Relaxed structures from a DFT study of Au on Al's site at the 1/2⟨110⟩ edge dislocation in Al (Fm-3m)

They can include metastable forms and reference structures, such as a clean host or a free molecule. Learned potentials proposed many of the starting structures, and made any amorphous part.

The defect in the dipole's cell (Al743Au), relaxed in PBEsol with the first 502 atoms held:
744
Lattice="44.2214 0 0 0.0733 27.8419 2.4589 0 0 9.8355" pbc="T T T"
Al 5.705 1.381 0.748
Al 17.616 1.38 0.744
Al 8.663 1.494 0.717
Al 11.652 1.538 0.703
Al 14.649 1.497 0.713
Al 26.454 0.918 0.82
Al 23.516 1.069 0.798
Al 2.763 1.239 0.775
Al 20.571 1.227 0.774
Al 23.913 7.932 0.781
Al 21.132 8.079 0.795
Al 18.395 8.247 0.841
Al 4.997 8.258 0.827
Al 7.69 8.405 0.917
Al 15.707 8.394 0.939
Al 10.361 8.413 1.019
Al 13.035 8.398 1.031
Al 7.086 3.719 1.524
Al 16.238 3.718 1.517
Al 10.112 3.793 1.476
Al 13.195 3.79 1.47
Al 25.085 3.265 1.61
Al 22.164 3.411 1.589
Al 4.118 3.578 1.564
Al 19.221 3.568 1.561
Al 25.406 10.202 1.598
Al 22.637 10.352 1.61
Al 3.505 10.539 1.625
Al 19.889 10.521 1.634
Al 28.343 17.11 1.567
Al 25.61 17.272 1.602
Al 22.864 17.443 1.628
Al 0.529 17.454 1.637
Al 3.306 17.599 1.646
Al 20.097 17.596 1.641
Al 6.101 17.719 1.649
Al 17.312 17.719 1.646
Al 8.904 17.8 1.65
Al 11.71 17.828 1.65
Al 14.514 17.8 1.649
Al 6.241 10.697 1.658
Al 17.155 10.689 1.668
Al 8.977 10.79 1.696
Al 11.7 10.8 1.716
Al 14.421 10.78 1.704
Al 11.655 6.036 2.095
Al 8.524 6.027 2.199
Al 14.783 6.018 2.173
Al 32.456 19.421 2.204
Al 35.13 19.397 2.23
Al 5.454 5.922 2.335
Al 17.883 5.912 2.322
Al 29.784 19.413 2.287
Al 37.802 19.424 2.337
Al 23.745 5.62 2.411
Al 20.845 5.761 2.386
Al 24.095 12.63 2.425
Al 21.346 12.799 2.448
Al 27.1 19.546 2.389
Al 40.5 19.578 2.42
Al 24.37 19.717 2.442
Al 1.468 26.739 2.443
Al 22.008 26.727 2.445
Al 4.394 26.88 2.424
Al 19.069 26.879 2.423
Al 7.321 27.003 2.404
Al 16.133 27.007 2.401
Al 4.802 12.976 2.467
Al 18.598 12.964 2.473
Al 7.563 13.094 2.491
Al 10.326 13.146 2.512
Al 13.083 13.143 2.515
Al 15.841 13.085 2.497
Al 43.249 19.729 2.456
Al 1.818 19.867 2.466
Al 21.592 19.866 2.459
Al 4.633 19.992 2.464
Al 18.784 19.995 2.46
Al 7.463 20.091 2.46
Al 10.297 20.148 2.455
Al 13.13 20.15 2.454
Al 15.961 20.096 2.456
Al 27.911 26.417 2.5
Al 24.955 26.569 2.469
Al 22.045 1.147 3.245
Al 4.233 1.311 3.221
Al 19.095 1.305 3.219
Al 7.181 1.444 3.191
Al 16.135 1.446 3.186
Al 10.153 1.526 3.166
Al 13.155 1.528 3.164
Al 22.517 8.003 3.244
Al 25.527 14.91 3.235
Al 24.986 0.992 3.268
Al 19.757 8.16 3.271
Al 6.349 8.34 3.325
Al 17.047 8.333 3.343
Al 22.78 15.08 3.26
Al 20.027 15.244 3.281
Al 3.373 15.255 3.282
Al 6.145 15.385 3.292
Al 17.263 15.379 3.293
Al 8.927 15.467 3.3
Al 11.709 15.494 3.305
Al 14.488 15.464 3.302
Al 26.151 21.96 3.344
Al 41.551 21.98 3.324
Al 0.233 22.114 3.297
Al 23.22 22.108 3.301
Al 3.112 22.243 3.283
Al 20.329 22.245 3.282
Al 5.983 22.359 3.272
Al 8.851 22.444 3.263
Al 14.583 22.448 3.261
Al 17.453 22.364 3.269
Al 11.717 22.477 3.258
Al 9.027 8.428 3.433
Al 38.572 21.845 3.403
Al 11.697 8.394 3.499
Al 14.37 8.41 3.452
Al 29.195 21.825 3.464
Al 32.335 21.783 3.596
Al 35.453 21.777 3.557
Al 11.652 3.796 3.923
Al 20.697 3.488 4.035
Al 17.735 3.647 4
Al 5.596 3.651 4.005
Al 8.59 3.769 3.958
Al 14.726 3.768 3.95
Al 29.711 17.058 4.007
Al 26.977 17.185 4.044
Al 23.627 3.337 4.059
Al 24.019 10.274 4.062
Al 21.261 10.434 4.079
Al 4.874 10.62 4.099
Al 18.521 10.609 4.109
Al 15.787 10.747 4.146
Al 7.609 10.757 4.136
Al 24.239 17.359 4.075
Al 43.371 17.377 4.088
Al 1.915 17.529 4.102
Al 21.483 17.522 4.095
Al 4.702 17.663 4.107
Al 18.706 17.662 4.103
Al 7.502 17.765 4.108
Al 10.307 17.821 4.109
Al 13.113 17.821 4.108
Al 15.914 17.766 4.107
Al 39.931 24.183 4.148
Al 24.828 24.307 4.126
Al 42.873 24.327 4.119
Al 1.567 24.467 4.101
Al 21.895 24.46 4.102
Al 4.472 24.598 4.084
Al 18.979 24.6 4.082
Al 7.372 24.71 4.068
Al 16.072 24.715 4.065
Al 10.271 24.779 4.057
Al 13.17 24.782 4.056
Al 10.341 10.801 4.169
Al 13.059 10.794 4.173
Al 30.812 24.04 4.214
Al 33.891 24.019 4.233
Al 27.795 24.149 4.164
Al 36.945 24.056 4.194
Al 10.096 6.039 4.586
Al 13.213 6.032 4.57
Al 6.968 5.985 4.738
Al 16.353 5.978 4.715
Al 31.12 19.407 4.694
Al 33.794 19.418 4.661
Al 36.464 19.389 4.739
Al 19.376 5.836 4.822
Al 3.973 5.853 4.828
Al 28.445 19.463 4.802
Al 39.144 19.496 4.844
Al 11.724 27.094 4.846
Al 25.187 5.554 4.878
Al 22.299 5.689 4.859
Al 25.473 12.552 4.875
Al 22.72 12.714 4.894
Al 3.424 12.899 4.914
Al 19.973 12.884 4.919
Al 6.181 13.042 4.938
Al 17.221 13.032 4.944
Al 25.742 19.634 4.881
Al 41.868 19.656 4.902
Al 0.419 19.799 4.922
Al 22.986 19.793 4.912
Al 3.223 19.931 4.925
Al 20.191 19.933 4.919
Al 6.047 20.046 4.921
Al 17.374 20.05 4.917
Al 8.88 20.126 4.916
Al 14.546 20.129 4.914
Al 11.713 20.156 4.913
Al 26.432 26.49 4.943
Al 23.481 26.648 4.915
Al 44.226 26.667 4.911
Al 2.931 26.811 4.892
Al 20.538 26.804 4.893
Al 5.857 26.946 4.872
Al 17.601 26.947 4.871
Al 8.787 27.05 4.854
Al 14.664 27.054 4.852
Al 8.945 13.128 4.961
Al 14.462 13.121 4.967
Al 11.705 13.151 4.976
Al 29.393 26.355 4.975
Al 8.663 1.494 5.635
Al 11.652 1.538 5.621
Al 14.649 1.497 5.631
Al 26.454 0.919 5.738
Al 23.516 1.069 5.716
Al 2.763 1.239 5.692
Al 20.571 1.227 5.692
Al 5.705 1.381 5.666
Al 17.616 1.38 5.662
Al 23.913 7.932 5.698
Al 21.132 8.079 5.712
Al 4.997 8.258 5.745
Al 26.903 14.833 5.681
Al 24.154 14.994 5.707
Al 1.99 15.178 5.734
Al 21.405 15.164 5.73
Al 4.758 15.325 5.746
Al 18.647 15.317 5.747
Al 1.674 22.179 5.749
Al 21.772 22.178 5.749
Al 4.548 22.304 5.736
Al 18.89 22.308 5.734
Al 7.418 22.407 5.726
Al 16.018 22.412 5.723
Al 10.284 22.468 5.719
Al 13.15 22.47 5.718
Al 18.395 8.247 5.759
Al 7.69 8.405 5.835
Al 7.536 15.433 5.756
Al 15.876 15.428 5.757
Al 10.318 15.488 5.762
Al 13.099 15.486 5.763
Al 27.652 21.885 5.85
Al 40.076 21.911 5.812
Al 24.678 22.036 5.776
Al 43.008 22.048 5.767
Al 10.361 8.413 5.937
Al 13.035 8.397 5.948
Al 15.707 8.394 5.856
Al 37.025 21.797 5.938
Al 30.769 21.792 6.005
Al 33.892 21.778 6.059
Al 7.086 3.719 6.442
Al 16.238 3.718 6.435
Al 10.112 3.792 6.393
Al 13.195 3.789 6.388
Al 25.085 3.265 6.528
Al 22.164 3.411 6.507
Al 4.118 3.578 6.481
Al 19.221 3.568 6.479
Al 25.406 10.202 6.516
Al 22.637 10.352 6.528
Al 3.505 10.539 6.543
Al 28.343 17.11 6.485
Al 25.61 17.272 6.52
Al 22.864 17.443 6.545
Al 20.435 24.532 6.55
Al 5.922 24.658 6.534
Al 17.525 24.662 6.532
Al 8.822 24.752 6.52
Al 11.72 24.79 6.514
Al 14.621 24.756 6.518
Al 19.889 10.521 6.552
Al 6.241 10.697 6.576
Al 17.155 10.689 6.586
Al 8.977 10.79 6.614
Al 11.7 10.8 6.634
Al 14.421 10.78 6.622
Al 0.529 17.454 6.555
Al 3.306 17.599 6.564
Al 20.097 17.596 6.559
Al 6.101 17.719 6.567
Al 17.312 17.719 6.564
Al 8.904 17.8 6.567
Al 11.71 17.828 6.567
Al 14.514 17.8 6.566
Al 29.296 24.082 6.648
Al 38.444 24.113 6.628
Al 26.307 24.227 6.601
Al 41.407 24.255 6.591
Al 0.112 24.398 6.568
Al 23.359 24.385 6.572
Al 3.02 24.534 6.551
Al 32.348 24.023 6.691
Al 35.428 24.026 6.677
Al 11.655 6.036 7.013
Al 8.525 6.027 7.116
Al 14.782 6.018 7.09
Al 32.456 19.421 7.122
Al 35.13 19.397 7.148
Al 17.883 5.912 7.24
Al 29.784 19.413 7.205
Al 23.745 5.62 7.328
Al 20.845 5.761 7.304
Al 5.454 5.922 7.253
Al 24.095 12.63 7.343
Al 37.801 19.424 7.254
Al 27.1 19.546 7.307
Al 40.499 19.578 7.338
Al 4.394 26.88 7.342
Al 19.069 26.879 7.341
Al 7.321 27.003 7.321
Al 16.133 27.007 7.319
Al 10.255 27.081 7.307
Al 13.195 27.084 7.307
Al 21.346 12.799 7.365
Al 4.802 12.976 7.385
Al 18.598 12.964 7.391
Al 7.563 13.094 7.408
Al 10.326 13.146 7.43
Al 13.083 13.143 7.433
Al 15.841 13.085 7.415
Al 24.37 19.717 7.36
Al 43.249 19.729 7.374
Al 1.818 19.867 7.383
Al 21.592 19.866 7.376
Al 4.633 19.992 7.382
Al 18.784 19.995 7.377
Al 7.463 20.091 7.377
Al 10.297 20.148 7.373
Al 13.13 20.15 7.372
Al 15.961 20.096 7.374
Al 27.911 26.417 7.418
Al 24.955 26.569 7.387
Al 1.468 26.739 7.361
Al 22.008 26.727 7.363
Al 4.233 1.311 8.139
Al 19.095 1.305 8.136
Al 7.181 1.444 8.108
Al 16.135 1.446 8.104
Al 10.153 1.526 8.083
Al 13.154 1.528 8.081
Al 24.986 0.992 8.185
Al 22.045 1.147 8.163
Al 22.518 8.003 8.161
Al 19.757 8.159 8.188
Al 6.349 8.34 8.242
Al 25.527 14.91 8.153
Al 22.78 15.08 8.178
Al 20.027 15.244 8.198
Al 3.373 15.255 8.199
Al 6.145 15.385 8.21
Al 17.263 15.379 8.211
Al 8.927 15.467 8.218
Al 11.709 15.494 8.223
Al 14.488 15.464 8.22
Al 41.551 21.98 8.242
Al 0.233 22.114 8.215
Al 23.22 22.108 8.219
Al 3.112 22.243 8.201
Al 20.329 22.245 8.2
Al 5.983 22.359 8.19
Al 8.851 22.444 8.18
Al 14.583 22.448 8.178
Al 17.453 22.364 8.187
Al 11.717 22.477 8.176
Al 17.047 8.334 8.26
Al 38.571 21.845 8.321
Al 26.151 21.96 8.262
Al 9.026 8.428 8.35
Al 11.697 8.394 8.416
Al 14.37 8.41 8.369
Al 29.195 21.825 8.382
Al 32.335 21.783 8.514
Al 35.454 21.777 8.475
Al 11.652 3.796 8.841
Al 17.735 3.647 8.917
Al 5.597 3.651 8.922
Al 8.59 3.769 8.875
Al 14.726 3.768 8.867
Al 29.711 17.058 8.924
Al 23.627 3.337 8.976
Al 20.697 3.488 8.953
Al 24.019 10.274 8.979
Al 21.261 10.434 8.996
Al 4.874 10.62 9.017
Al 18.522 10.609 9.026
Al 26.977 17.185 8.961
Al 24.239 17.359 8.993
Al 43.371 17.377 9.005
Al 1.915 17.529 9.019
Al 21.483 17.522 9.012
Al 4.702 17.663 9.024
Al 18.706 17.662 9.021
Al 7.502 17.765 9.025
Al 10.307 17.821 9.026
Al 13.113 17.821 9.025
Al 15.914 17.766 9.024
Al 24.828 24.307 9.044
Al 42.874 24.327 9.037
Al 1.567 24.467 9.018
Al 21.895 24.46 9.019
Al 4.472 24.598 9.001
Al 18.979 24.6 8.999
Al 7.372 24.71 8.985
Al 16.072 24.715 8.983
Al 10.271 24.779 8.975
Al 13.17 24.782 8.974
Al 15.787 10.747 9.063
Al 7.609 10.757 9.053
Al 10.341 10.801 9.086
Al 13.059 10.794 9.09
Al 30.812 24.04 9.132
Al 27.795 24.149 9.081
Al 36.945 24.057 9.111
Al 39.931 24.182 9.066
Al 33.891 24.019 9.151
Al 10.095 6.039 9.503
Al 13.213 6.032 9.488
Al 16.352 5.978 9.631
Al 31.12 19.407 9.612
Al 33.794 19.418 9.578
Al 19.376 5.836 9.739
Al 3.973 5.853 9.745
Al 6.968 5.985 9.654
Al 36.464 19.389 9.656
Al 28.445 19.463 9.719
Al 25.187 5.554 9.795
Al 22.299 5.689 9.777
Al 25.473 12.552 9.792
Al 22.72 12.714 9.812
Al 3.424 12.899 9.832
Al 19.973 12.884 9.837
Al 39.145 19.496 9.761
Al 25.742 19.634 9.798
Al 41.868 19.656 9.819
Al 0.419 19.799 9.839
Al 22.986 19.793 9.829
Al 3.223 19.932 9.842
Al 20.191 19.933 9.836
Al 6.047 20.046 9.838
Al 17.374 20.05 9.834
Al 8.88 20.126 9.833
Al 14.546 20.129 9.831
Al 11.713 20.156 9.83
Al 23.481 26.648 9.833
Al 44.226 26.667 9.828
Al 2.931 26.811 9.81
Al 20.538 26.804 9.81
Al 5.857 26.946 9.79
Al 17.601 26.948 9.788
Al 8.787 27.05 9.771
Al 11.724 27.094 9.764
Al 14.664 27.054 9.77
Al 6.181 13.042 9.855
Al 17.221 13.032 9.861
Al 8.945 13.128 9.878
Al 14.462 13.122 9.884
Al 11.705 13.151 9.893
Al 29.393 26.355 9.893
Al 26.432 26.49 9.86
Al 26.903 14.833 10.599
Al 24.154 14.994 10.624
Al 21.405 15.164 10.648
Al 7.418 22.407 10.643
Al 16.018 22.412 10.64
Al 10.284 22.468 10.636
Al 13.15 22.47 10.635
Al 1.99 15.178 10.651
Al 4.758 15.325 10.664
Al 18.647 15.317 10.664
Al 7.536 15.433 10.673
Al 15.876 15.428 10.674
Al 10.318 15.488 10.68
Al 13.099 15.486 10.681
Al 40.076 21.911 10.729
Al 24.677 22.036 10.693
Al 43.008 22.048 10.684
Al 1.674 22.179 10.666
Al 21.772 22.178 10.667
Al 4.548 22.304 10.654
Al 18.89 22.308 10.651
Al 27.652 21.885 10.767
Al 30.769 21.792 10.922
Al 37.025 21.797 10.855
Al 33.892 21.778 10.976
Al 17.525 24.662 11.449
Al 8.822 24.751 11.437
Al 11.72 24.79 11.431
Al 14.621 24.756 11.435
Al 38.444 24.113 11.545
Al 26.307 24.227 11.519
Al 41.407 24.255 11.508
Al 0.112 24.398 11.485
Al 23.359 24.385 11.489
Al 3.02 24.534 11.468
Al 20.435 24.532 11.468
Al 5.922 24.658 11.452
Al 32.348 24.023 11.608
Al 35.428 24.026 11.594
Al 29.296 24.082 11.565
Al 10.255 27.081 12.225
Al 13.195 27.084 12.224
Al 29.391 0.796 0.84
Al 38.199 0.825 0.837
Al 41.129 0.953 0.814
Al 44.053 1.095 0.794
Al 29.549 7.709 0.782
Al 32.387 7.662 0.791
Al 35.215 7.67 0.785
Al 38.047 7.734 0.778
Al 26.725 7.806 0.782
Al 40.87 7.838 0.779
Al 43.689 7.965 0.773
Al 2.253 8.105 0.787
Al 32.327 0.727 0.852
Al 35.27 0.74 0.852
Al 31.076 17.03 1.533
Al 33.795 17.015 1.525
Al 36.522 17.033 1.549
Al 33.791 3.02 1.643
Al 27.993 3.138 1.628
Al 30.896 3.052 1.639
Al 36.696 3.081 1.643
Al 39.602 3.167 1.621
Al 42.501 3.299 1.603
Al 1.189 3.435 1.588
Al 30.993 10.006 1.592
Al 33.79 9.991 1.588
Al 36.604 10.025 1.587
Al 28.194 10.082 1.594
Al 39.411 10.113 1.59
Al 42.197 10.232 1.597
Al 0.751 10.38 1.606
Al 39.258 17.137 1.587
Al 41.996 17.297 1.618
Al 32.369 5.345 2.44
Al 35.223 5.346 2.439
Al 29.495 5.392 2.433
Al 38.098 5.418 2.433
Al 26.625 5.493 2.426
Al 40.96 5.53 2.421
Al 43.843 5.652 2.406
Al 2.512 5.784 2.388
Al 32.406 12.325 2.397
Al 35.188 12.326 2.397
Al 29.627 12.375 2.402
Al 37.967 12.389 2.404
Al 26.855 12.482 2.41
Al 40.744 12.506 2.416
Al 43.511 12.656 2.428
Al 2.047 12.819 2.445
Al 30.879 26.308 2.529
Al 33.879 26.279 2.536
Al 36.865 26.332 2.52
Al 39.82 26.452 2.488
Al 42.76 26.595 2.462
Al 1.297 1.166 3.244
Al 30.958 7.679 3.244
Al 33.793 7.659 3.245
Au 36.628 7.682 3.249
Al 28.135 7.753 3.241
Al 39.466 7.784 3.238
Al 25.316 7.866 3.239
Al 42.29 7.901 3.234
Al 0.866 8.034 3.238
Al 31.039 14.687 3.19
Al 33.797 14.665 3.182
Al 36.557 14.692 3.199
Al 28.28 14.768 3.211
Al 39.321 14.79 3.222
Al 42.078 14.936 3.247
Al 33.8 0.722 3.313
Al 30.858 0.752 3.306
Al 36.736 0.781 3.303
Al 27.922 0.851 3.29
Al 39.663 0.885 3.284
Al 42.592 1.022 3.262
Al 3.632 8.179 3.26
Al 0.612 15.099 3.267
Al 2.65 3.506 4.036
Al 32.402 9.988 4.049
Al 35.201 10.001 4.047
Al 38.008 10.067 4.05
Al 32.438 17.018 3.984
Al 35.157 17.017 3.992
Al 37.889 17.072 4.027
Al 32.349 3.031 4.1
Al 35.248 3.049 4.1
Al 29.448 3.09 4.093
Al 38.145 3.126 4.088
Al 26.541 3.199 4.078
Al 41.047 3.233 4.07
Al 43.951 3.368 4.054
Al 29.592 10.041 4.054
Al 26.799 10.138 4.054
Al 40.8 10.165 4.052
Al 43.589 10.306 4.061
Al 2.13 10.458 4.072
Al 40.625 17.215 4.063
Al 33.788 5.335 4.902
Al 28.062 5.439 4.89
Al 30.932 5.363 4.897
Al 36.662 5.375 4.902
Al 39.542 5.467 4.888
Al 42.402 5.591 4.873
Al 1.063 5.719 4.858
Al 31.014 12.344 4.857
Al 33.792 12.328 4.854
Al 28.239 12.424 4.864
Al 36.578 12.351 4.853
Al 39.363 12.451 4.868
Al 42.132 12.58 4.88
Al 0.67 12.739 4.894
Al 41.292 26.523 4.933
Al 32.376 26.283 4.994
Al 35.378 26.294 4.991
Al 38.344 26.384 4.964
Al 32.418 14.67 5.642
Al 35.176 14.674 5.647
Al 41.127 0.953 5.731
Al 44.053 1.095 5.712
Al 29.549 7.711 5.705
Al 32.386 7.663 5.702
Al 35.213 7.672 5.708
Al 38.049 7.736 5.7
Al 26.725 7.806 5.698
Al 40.871 7.84 5.691
Al 43.689 7.967 5.695
Al 2.253 8.105 5.704
Al 29.661 14.719 5.658
Al 37.939 14.734 5.669
Al 40.701 14.858 5.694
Al 43.454 15.016 5.717
Al 32.329 0.728 5.769
Al 35.268 0.739 5.767
Al 29.391 0.796 5.758
Al 38.201 0.825 5.751
Al 33.795 17.014 6.443
Al 27.996 3.14 6.545
Al 39.595 3.174 6.54
Al 42.497 3.299 6.521
Al 1.186 3.436 6.504
Al 30.996 10.007 6.508
Al 33.802 9.987 6.502
Al 36.603 10.028 6.517
Al 28.193 10.084 6.513
Al 39.403 10.109 6.504
Al 42.197 10.233 6.512
Al 0.753 10.382 6.524
Al 31.076 17.03 6.451
Al 36.522 17.032 6.467
Al 39.258 17.135 6.505
Al 41.996 17.296 6.536
Al 33.799 3.029 6.562
Al 30.9 3.052 6.556
Al 36.696 3.068 6.56
Al 38.097 5.426 7.345
Al 26.625 5.492 7.343
Al 40.969 5.528 7.339
Al 43.843 5.653 7.324
Al 2.513 5.785 7.305
Al 32.404 12.324 7.314
Al 35.186 12.332 7.309
Al 29.627 12.375 7.32
Al 37.97 12.394 7.316
Al 26.855 12.482 7.328
Al 40.747 12.506 7.333
Al 43.512 12.656 7.346
Al 32.363 5.343 7.359
Al 29.496 5.394 7.353
Al 35.229 5.357 7.353
Al 2.047 12.819 7.363
Al 30.88 26.309 7.447
Al 36.865 26.331 7.437
Al 39.822 26.45 7.406
Al 42.76 26.594 7.38
Al 33.877 26.277 7.455
Al 31.041 14.686 8.108
Al 33.797 14.666 8.1
Al 36.557 14.695 8.115
Al 28.281 14.767 8.129
Al 39.321 14.79 8.14
Al 33.798 0.723 8.23
Al 30.86 0.753 8.223
Al 36.736 0.776 8.223
Al 27.924 0.852 8.207
Al 39.665 0.886 8.202
Al 42.589 1.024 8.18
Al 1.296 1.167 8.161
Al 30.961 7.68 8.163
Al 33.79 7.659 8.164
Al 36.631 7.697 8.159
Al 28.133 7.753 8.159
Al 39.47 7.784 8.155
Al 25.316 7.866 8.156
Al 42.289 7.901 8.151
Al 0.867 8.034 8.155
Al 3.632 8.178 8.179
Al 42.077 14.934 8.165
Al 0.61 15.098 8.185
Al 32.437 17.019 8.902
Al 35.156 17.016 8.91
Al 37.889 17.072 8.945
Al 32.347 3.032 9.018
Al 35.245 3.042 9.024
Al 29.446 3.09 9.01
Al 38.147 3.118 9.012
Al 26.541 3.198 8.996
Al 41.048 3.235 8.988
Al 43.953 3.368 8.971
Al 2.649 3.506 8.953
Al 29.592 10.04 8.97
Al 32.393 9.99 8.967
Al 35.2 9.992 8.97
Al 26.798 10.138 8.973
Al 38.005 10.056 8.97
Al 40.805 10.167 8.97
Al 43.589 10.305 8.977
Al 2.131 10.459 8.991
Al 40.626 17.215 8.98
Al 33.8 5.341 9.824
Al 28.06 5.437 9.806
Al 30.933 5.362 9.817
Al 36.663 5.375 9.802
Al 39.527 5.472 9.81
Al 42.402 5.59 9.792
Al 1.065 5.717 9.774
Al 31.017 12.344 9.775
Al 33.797 12.32 9.77
Al 28.24 12.422 9.783
Al 36.578 12.36 9.772
Al 39.356 12.442 9.784
Al 42.128 12.578 9.799
Al 0.668 12.737 9.813
Al 32.376 26.283 9.912
Al 35.377 26.296 9.908
Al 38.345 26.386 9.881
Al 41.292 26.522 9.85
Al 29.661 14.719 10.576
Al 32.419 14.668 10.56
Al 35.176 14.674 10.566
Al 37.94 14.735 10.588
Al 40.7 14.857 10.613
Al 43.454 15.016 10.634
